Relaxed crystal structures

ZrTiCo2 (Fm-3m), no spin, relaxed in r2SCAN:
{"group": "Fm-3m", "cell": {"a": 6.124}, "sites": [["Zr", "4a", 0, 0, 0], ["Ti", "4b", 0.5, 0.5, 0.5], ["Co", "8c", 0.25, 0.25, 0.25]]}

ZrNbNi2 (Pmma), relaxed in r2SCAN:
{"group": "Pmma", "cell": {"a": 4.016, "b": 3.139, "c": 9.824}, "sites": [["Zr", "2e", 0.25, 0, 0.1451], ["Nb", "2f", 0.25, 0.5, 0.6377], ["Ni", "2f", 0.25, 0.5, 0.9146], ["Ni", "2e", 0.25, 0, 0.423]]}

HfZrNi2 (Pmma), relaxed in r2SCAN:
{"group": "Pmma", "cell": {"a": 4.039, "b": 3.244, "c": 9.926}, "sites": [["Zr", "2e", 0.25, 0, 0.1405], ["Hf", "2f", 0.25, 0.5, 0.6371], ["Ni", "2f", 0.25, 0.5, 0.9158], ["Ni", "2e", 0.25, 0, 0.4173]]}

ZrNi2Cu (Pmmn), relaxed in r2SCAN:
{"group": "Pmmn", "origin": 1, "cell": {"a": 5.339, "b": 4.297, "c": 4.638}, "sites": [["Zr", "2a", 0, 0, 0.6597], ["Cu", "2b", 0, 0.5, 0.2833], ["Ni", "4f", 0.2441, 0, 0.1637]]}

ZrNi2Cu (Cmcm), relaxed in r2SCAN:
{"group": "Cmcm", "cell": {"a": 5.368, "b": 8.946, "c": 4.417}, "sites": [["Zr", "4c", 0, 0.3448, 0.25], ["Cu", "4c", 0, 0.8449, 0.25], ["Ni", "8g", 0.233, 0.086, 0.25]]}
